Relaxed surfaces of Lu2Ti2Se2O5 (Cmmm)

Miller indices refer to the conventional cell with roughly a = 3.7 Å, b = 26.4 Å, c = 3.7 Å. A slab's termination, or an adsorbate's site, needn't be the most stable one. Unless it was free, the lattice is the bulk crystal's, which may come from another functional.

A (010) slab (2 Lu, 5 O, 2 Se and 2 Ti atoms), relaxed in r2SCAN:
11
Lattice="3.7233 0 0 0 3.7258 0 0 0 25.0944" pbc="T T F"
Se 0 0 7.62
Lu 1.862 1.863 8.777
O 1.862 0 10.248
O 0 1.863 10.25
Ti 0 0 10.744
O 0 0 12.547
Ti 0 0 14.351
O 1.862 0 14.846
O 0 1.863 14.844
Lu 1.862 1.863 16.317
Se 0 0 17.474

A (132) slab (14 Lu, 35 O, 14 Se and 14 Ti atoms), relaxed in r2SCAN:
77
Lattice="8.3301 0 0 3.3307 13.826 0 0 0 26.848" pbc="T T F"
Se 7.437 4.305 6.724
O 6.534 0.948 8.125
O 2.288 3.209 8.232
O 3.476 12.673 8.17
Ti 6.601 2.754 8.311
Lu 7.56 10.999 8.715
Lu 9.254 4.715 8.764
Se 10.125 10.305 8.835
Ti 10.269 13.092 8.768
O 6.016 12.391 8.938
O 5.081 3.444 9.01
Se 3.318 6.116 9.363
Ti 3.291 3.113 9.629
O 7.637 3.356 9.714
O 8.406 12.659 9.704
Lu 4.241 11.534 9.869
O 3.422 1.307 10.068
Lu 5.697 5.086 10.44
Ti 6.733 13.41 10.367
O 10.869 12.941 10.555
O 1.693 3.705 10.701
Se 8.203 6.356 10.846
Se 6.651 9.981 10.925
O 5.063 13.01 11.324
Ti 8.364 3.33 11.503
O 4.154 3.876 11.462
Lu 9.239 11.584 11.579
O 8.396 1.574 11.922
Lu 2.498 5.426 11.988
O 7.533 13.034 12.139
Ti 3.387 13.62 12.131
O 6.642 3.939 12.215
Se 3.369 10.501 12.486
Se 4.975 6.734 12.692
O 10.037 13.233 12.978
Ti 4.962 3.577 13.113
O 9.093 4.187 13.057
Lu 5.888 11.782 13.179
O 4.993 1.805 13.424
Ti 5.023 0.034 13.735
Lu 7.427 5.655 13.669
O 4.223 13.25 13.791
O 3.278 4.204 13.87
Se 8.341 10.702 14.156
Se 9.947 6.935 14.362
O 6.673 13.497 14.633
Ti 1.599 3.816 14.717
O 5.783 4.403 14.709
O 1.589 2.037 14.926
Lu 10.818 12.011 14.86
Ti 1.621 0.281 15.345
Lu 4.077 5.853 15.269
O 9.162 13.561 15.386
O 8.253 4.427 15.524
Se 6.665 7.456 15.923
Se 5.113 11.08 16.002
O 11.623 13.732 16.147
O 2.447 4.496 16.293
Lu 7.619 12.351 16.408
Ti 6.583 4.027 16.481
O 6.564 2.304 16.78
Lu 9.075 5.902 16.979
O 2.348 0.255 17.134
O 4.91 4.777 17.144
Ti 6.694 0.497 17.219
Se 9.998 11.32 17.485
O 4.904 0.167 17.838
O 7.299 5.046 17.91
Se 3.19 7.132 18.013
Ti 3.047 4.345 18.08
Lu 5.755 6.438 18.133
Lu 4.061 12.722 18.084
Ti 3.384 0.856 18.537
O 7.697 0.402 18.616
O 3.451 2.663 18.723
O 1.509 4.764 18.678
Se 5.879 13.131 20.124

A (201) slab (14 Lu, 35 O, 14 Se and 14 Ti atoms), relaxed in r2SCAN:
77
Lattice="8.3267 0 0 4.1633 13.5984 0 0 0 26.9021" pbc="T T F"
Se 5.753 3.732 7.338
O 11.004 11.719 7.73
Se 9.332 9.259 7.908
Lu 6.763 9.959 7.941
O 4.874 0.174 8.091
O 5.221 11.281 8.43
Ti 9.464 12.004 8.398
Ti 4.915 1.917 8.611
O 8.905 2.366 8.622
Lu 3.443 10.27 9.174
O 7.606 11.391 9.235
O 3.39 2.464 9.413
Lu 7.555 3.761 9.435
Se 5.856 8.502 9.892
Ti 1.6 2.026 9.965
Ti 5.934 12.015 10.029
O 1.772 0.163 10.065
O 5.934 2.251 10.111
O 10.068 11.504 10.118
Se 1.622 4.985 10.278
Lu 8.442 9.976 10.867
O 4.267 11.431 10.886
O 8.329 2.386 11.141
Lu 4.009 3.793 11.146
Se 10.91 8.747 11.544
O 6.736 11.287 11.69
Se 6.51 4.948 11.815
Ti 10.913 11.878 11.796
O 6.726 0.064 11.92
Ti 6.677 1.871 11.857
O 2.468 2.406 11.921
Lu 5.092 9.867 12.475
O 9.238 11.324 12.553
O 4.952 2.328 12.677
Lu 9.135 3.828 12.735
Se 7.551 8.611 13.228
O 11.756 11.204 13.351
Ti 7.554 11.801 13.421
O 3.334 0 13.451
Ti 3.278 1.797 13.481
O 7.403 2.394 13.551
Se 3.281 4.988 13.674
Lu 10.023 9.77 14.168
O 5.88 11.271 14.225
O 1.594 2.274 14.349
Lu 5.74 3.732 14.427
O 8.364 11.192 14.981
Ti 4.155 11.727 15.045
O 12.433 13.534 14.982
Ti 8.246 1.72 15.106
Se 4.322 8.65 15.087
O 4.096 2.311 15.212
Se 8.249 4.852 15.359
Lu 6.823 9.806 15.756
O 10.83 11.212 15.761
O 6.565 2.168 16.016
Lu 2.39 3.623 16.035
Se 9.21 8.614 16.624
O 0.764 2.094 16.784
O 4.898 11.347 16.791
O 9.06 13.436 16.837
Ti 4.898 1.583 16.873
Ti 9.232 11.573 16.937
Se 4.976 5.096 17.01
Lu 3.277 9.838 17.467
O 7.442 11.135 17.489
O 3.226 2.207 17.667
Lu 7.389 3.329 17.728
O 10.253 11.232 18.28
Ti 5.917 11.682 18.292
Ti 1.368 1.595 18.504
O 5.611 2.318 18.473
O 5.958 13.424 18.811
Lu 4.069 3.639 18.961
Se 1.5 4.339 18.994
O 8.155 1.879 19.172
Se 5.079 9.867 19.564

A (221) slab (14 Lu, 35 O, 14 Se and 14 Ti atoms), relaxed in r2SCAN:
77
Lattice="8.3267 0 0 -0.8336 13.7001 0 0 0 26.3603" pbc="T T F"
Se 1.594 10.04 6.533
O 3.5 1.816 7.858
O 0.713 13.42 7.863
O 4.758 11.164 8.021
Ti 0.759 11.617 8.088
Lu 7.582 3.516 8.365
Ti 1.961 1.414 8.466
Se 1.827 4.206 8.465
O 6.041 2.126 8.616
Lu 3.401 9.661 8.59
O 7.56 10.945 8.789
Se 5.799 8.288 9.205
O 0.102 1.872 9.385
Ti 5.773 11.289 9.407
Lu 4.265 2.996 9.528
O 1.78 11.035 9.512
O 5.922 13.106 9.803
Ti 6.756 1.135 10.068
O 2.563 1.608 10.249
Lu -0.142 9.342 10.267
O 4.174 10.716 10.498
Se 6.688 4.569 10.562
Se 2.351 8.063 10.717
O 5.088 1.557 11.017
Lu 0.933 2.987 11.24
O 6.637 10.573 11.26
Ti 2.521 11.119 11.296
O 2.575 12.883 11.668
Ti 3.413 0.966 11.84
O 7.561 1.543 11.832
Lu 4.98 9.032 11.825
O 0.8 10.527 12.019
Se 3.4 4.09 12.121
Se 7.458 7.756 12.563
O 1.738 1.374 12.683
Lu 5.919 2.826 12.845
O 3.249 10.301 12.87
Ti 7.448 10.909 12.907
O 7.498 12.687 13.18
Ti 0.054 0.765 13.454
O 4.253 1.373 13.49
Lu 1.584 8.848 13.515
O 5.764 10.3 13.678
Se 0.045 3.918 13.797
Se 4.103 7.584 14.24
O 6.702 1.147 14.341
Lu 2.522 2.642 14.535
O -0.059 10.131 14.529
Ti 4.09 10.708 14.52
O 4.094 12.492 14.692
Ti 4.981 0.556 15.065
O 0.865 1.101 15.1
Lu 6.569 8.687 15.12
O 2.415 10.117 15.343
Se 5.151 3.611 15.644
Se 0.814 7.105 15.799
O 3.329 0.958 15.863
Lu 7.644 2.332 16.093
O 4.939 10.066 16.111
Ti 0.746 10.539 16.293
O 0.747 12.268 16.557
O 5.722 0.639 16.848
Lu 3.238 8.678 16.832
Ti 1.729 0.385 16.953
O 7.4 9.802 16.975
Se 1.704 3.387 17.155
O 8.269 0.729 17.571
O 1.461 9.548 17.744
Lu 4.101 2.013 17.771
Se 5.675 7.468 17.895
Ti 5.541 10.26 17.894
Lu -0.08 8.158 17.995
Ti 6.743 0.057 18.272
O 2.744 0.511 18.339
O 4.002 9.858 18.502
O 5.955 11.955 18.497
Se 5.908 1.635 19.827
